Relaxed structures: P-1 CaGe2O5(100) on R3m Sb2TeSe2(0001)

2 cells of CaGe2O5(100) on 5 of Sb2TeSe2(0001), with [001] along [10-10]; the film is strained by +4.9% and −4.6% in the plane and +0.5% along its normal. The learned potential PET-MAD placed the film on the substrate, for up to three pairs of terminations. DFT then relaxed up to 6 Å on each side of the interface, with the rest of the substrate held and the rest of the film rigid, and the same atoms of each slab alone.

The strained slab of P-1 CaGe2O5(100) alone (16 Ca, 32 Ge and 80 O atoms), relaxed in r2SCAN+rVV10:
128
Lattice="0 7.1247 0 -10.2837 -3.5624 0 0 0 33.6" pbc="T T F"
O -8.188 -1.966 7.054
O -3.047 -0.182 7.054
O -5.677 -1.572 7.387
O -0.536 0.209 7.385
O -8.238 2.626 7.797
O -3.093 4.41 7.799
Ge -9.21 -3.067 7.889
Ge -4.067 -1.284 7.891
Ge -7.192 -1.037 8.2
Ge -2.05 0.745 8.2
O -6.681 0.664 8.449
O -1.539 2.446 8.448
O -8.818 -0.382 8.859
Ge -8.361 1.315 8.921
O -3.676 1.401 8.861
Ge -3.218 3.098 8.922
O -10.177 1.529 9.364
O -5.035 3.312 9.363
O -9.466 -2.841 9.792
O -4.325 -1.058 9.793
O -7 -1.821 9.871
O -1.858 -0.039 9.871
Ca -5.402 1.184 10.22
Ca -0.26 2.964 10.22
Ge -5.404 4.735 10.238
Ge -0.262 6.515 10.237
O -7.832 1.895 10.62
O -2.69 3.676 10.621
Ca -7.956 -2.704 11.91
Ca -2.814 -0.922 11.91
O -5.57 4.204 11.877
O -0.428 5.986 11.877
O -8.973 -0.452 12.151
Ge -7.972 0.991 12.15
O -3.832 1.33 12.151
Ge -2.83 2.772 12.15
O -6.317 0.514 12.335
O -1.176 2.295 12.336
O -8.383 2.254 13.294
O -3.242 4.035 13.294
O -9.667 -2.695 13.395
O -4.525 -0.914 13.395
Ge -10.177 -0.919 13.664
Ge -5.035 0.862 13.664
Ge -10.177 2.642 13.664
Ge -5.035 4.423 13.664
O -5.547 2.637 13.934
O -0.405 4.418 13.934
O -6.828 -2.312 14.034
O -1.686 -0.531 14.034
O -8.883 -0.592 14.987
O -3.741 1.189 14.987
O -6.224 0.367 15.138
O -1.082 2.149 15.138
Ge -7.228 -1.068 15.21
Ge -2.086 0.713 15.21
Ca -7.3 2.617 15.354
Ca -2.158 4.398 15.354
O -9.728 2.941 15.549
O -4.586 4.722 15.549
O -7.347 -1.963 16.737
O -2.205 -0.182 16.737
Ca -9.776 -1.635 16.933
Ca -4.635 0.146 16.933
Ge -9.848 2.047 17.077
O -5.709 2.393 17.148
Ge -4.706 3.829 17.077
O -0.568 4.174 17.148
O -8.193 1.572 17.301
O -3.051 3.354 17.301
O -10.247 3.291 18.253
O -5.105 5.072 18.253
O -6.388 0.123 18.354
O -1.246 1.904 18.354
Ge -6.898 -1.664 18.622
Ge -1.756 0.117 18.622
Ge -6.898 1.899 18.622
Ge -1.756 3.68 18.622
O -7.41 3.674 18.892
O -2.268 5.455 18.892
O -8.691 -1.275 18.992
O -3.549 0.506 18.992
O -5.604 2.226 19.945
O -0.462 4.008 19.945
O -8.087 1.405 20.096
O -2.946 3.186 20.096
Ge -9.091 -0.031 20.168
Ge -3.949 1.75 20.168
Ca -9.163 3.654 20.312
Ca -4.021 5.435 20.312
O -6.449 -1.365 20.507
O -1.308 0.416 20.507
O -9.172 -0.861 21.715
O -4.03 0.92 21.715
Ca -6.494 1.183 21.901
Ca -1.352 2.964 21.901
Ge -6.56 -2.245 22.03
Ge -1.418 -0.464 22.03
O -7.561 3.449 22.121
O -2.419 5.23 22.121
O -10.052 2.585 22.256
O -4.91 4.366 22.256
O -6.935 -0.984 23.179
O -1.793 0.797 23.179
O -8.211 1.24 23.448
O -3.069 3.021 23.448
Ge -8.78 2.988 23.558
Ge -3.638 4.769 23.558
Ge -8.709 -0.608 23.68
Ge -3.567 1.173 23.68
O -9.334 -2.413 23.772
O -4.192 -0.631 23.772
O -5.39 1.624 23.891
O -0.249 3.405 23.891
O -7.599 3.269 24.985
O -2.457 5.05 24.985
Ge -5.936 2.757 25.129
Ge -0.794 4.538 25.129
Ca -5.867 -0.508 25.227
Ca -0.726 1.273 25.227
O -10.09 2.446 25.194
O -4.948 4.228 25.194
O -8.185 -0.5 25.429
O -3.043 1.281 25.429
Ca -8.306 1.447 26.33
Ca -3.164 3.228 26.33
O -6.029 1.714 26.537
O -0.887 3.495 26.537
